Relaxed crystal structures

TaNbW2 (Fm-3m), relaxed in r2SCAN:
{"group": "Fm-3m", "cell": {"a": 6.454}, "sites": [["Ta", "4a", 0, 0, 0], ["Nb", "4b", 0.5, 0.5, 0.5], ["W", "8c", 0.25, 0.25, 0.25]]}

TaNb2B4 (Immm), relaxed in r2SCAN:
{"group": "Immm", "cell": {"a": 3.292, "b": 14.081, "c": 3.141}, "sites": [["Ta", "2c", 0.5, 0.5, 0], ["Nb", "4g", 0, 0.1849, 0], ["B", "4g", 0, 0.3683, 0], ["B", "4h", 0, 0.436, 0.5]]}

HfZrC (P3m1), relaxed in r2SCAN:
{"group": "P3m1", "cell": {"a": 3.304, "c": 5.38}, "sites": [["C", "1a", 0, 0, 0], ["Hf", "1b", "1/3", "2/3", 0.2291], ["Zr", "1c", "2/3", "1/3", 0.7596]]}

NbMoC (P3m1), relaxed in r2SCAN:
{"group": "P3m1", "cell": {"a": 3.103, "c": 4.77}, "sites": [["C", "1a", 0, 0, 0], ["Mo", "1b", "1/3", "2/3", 0.2379], ["Nb", "1c", "2/3", "1/3", 0.7395]]}

NbWC (P3m1), relaxed in r2SCAN:
{"group": "P3m1", "cell": {"a": 3.095, "c": 4.78}, "sites": [["C", "1a", 0, 0, 0], ["W", "1b", "1/3", "2/3", 0.2398], ["Nb", "1c", "2/3", "1/3", 0.7377]]}

TaNb2Re3 (P-3m1), relaxed in r2SCAN:
{"group": "P-3m1", "cell": {"a": 4.511, "c": 5.523}, "sites": [["Ta", "1a", 0, 0, 0], ["Nb", "2d", "1/3", "2/3", 0.6675], ["Re", "1b", 0, 0, 0.5], ["Re", "2d", "1/3", "2/3", 0.1667]]}

TaNb2B6 (P6/mmm), relaxed in r2SCAN:
{"group": "P6/mmm", "cell": {"a": 5.366, "c": 3.318}, "sites": [["Ta", "1a", 0, 0, 0], ["Nb", "2c", "1/3", "2/3", 0], ["B", "6k", 0.3325, 0, 0.5]]}

Ta2Nb3Re5 (P4/mmm), relaxed in r2SCAN:
{"group": "P4/mmm", "cell": {"a": 3.188, "c": 15.95}, "sites": [["Nb", "1a", 0, 0, 0], ["Ta", "2g", 0, 0, 0.1999], ["Nb", "2g", 0, 0, 0.4], ["Re", "2h", 0.5, 0.5, 0.1001], ["Re", "2h", 0.5, 0.5, 0.2998], ["Re", "1d", 0.5, 0.5, 0.5]]}

TaNb2Re3 (Pm), relaxed in r2SCAN:
{"group": "Pm", "cell": {"a": 9.838, "b": 5.108, "c": 9.829, "beta": 89.96}, "sites": [["Re", "1a", 0, 0, 0], ["Re", "1b", 0.4981, 0.5, 0.5001], ["Nb", "1a", 0.3942, 0, 0.3958], ["Nb", "1a", 0.6025, 0, 0.6034], ["Nb", "1b", 0.1046, 0.5, 0.8956], ["Nb", "1b", 0.8968, 0.5, 0.1042], ["Re", "1a", 0.4669, 0, 0.135], ["Ta", "1a", 0.5297, 0, 0.8801], ["Re", "1a", 0.1246, 0, 0.4651], ["Re", "1a", 0.8731, 0, 0.5297], ["Re", "1b", 0.3655, 0.5, 0.9623], ["Ta", "1b", 0.6193, 0.5, 0.0295], ["Re", "1b", 0.0355, 0.5, 0.6365], ["Ta", "1b", 0.9693, 0.5, 0.384], ["Re", "1a", 0.7444, 0, 0.0663], ["Re", "1a", 0.2552, 0, 0.9374], ["Re", "1a", 0.0614, 0, 0.7392], ["Re", "1a", 0.9361, 0, 0.2588], ["Re", "1b", 0.4341, 0.5, 0.2435], ["Re", "1b", 0.5616, 0.5, 0.7536], ["Re", "1b", 0.757, 0.5, 0.5651], ["Re", "1b", 0.2417, 0.5, 0.4379], ["Nb", "2c", 0.1854, 0.2506, 0.1856], ["Nb", "2c", 0.8149, 0.2503, 0.8135], ["Ta", "2c", 0.3114, 0.249, 0.685], ["Nb", "2c", 0.6844, 0.2489, 0.3162]]}

TaNb2Re3 (Cmmm), relaxed in r2SCAN:
{"group": "Cmmm", "cell": {"a": 13.532, "b": 4.508, "c": 3.19}, "sites": [["Ta", "2a", 0, 0, 0], ["Nb", "4g", 0.3335, 0, 0], ["Re", "2c", 0.5, 0, 0.5], ["Re", "4h", 0.1665, 0, 0.5]]}
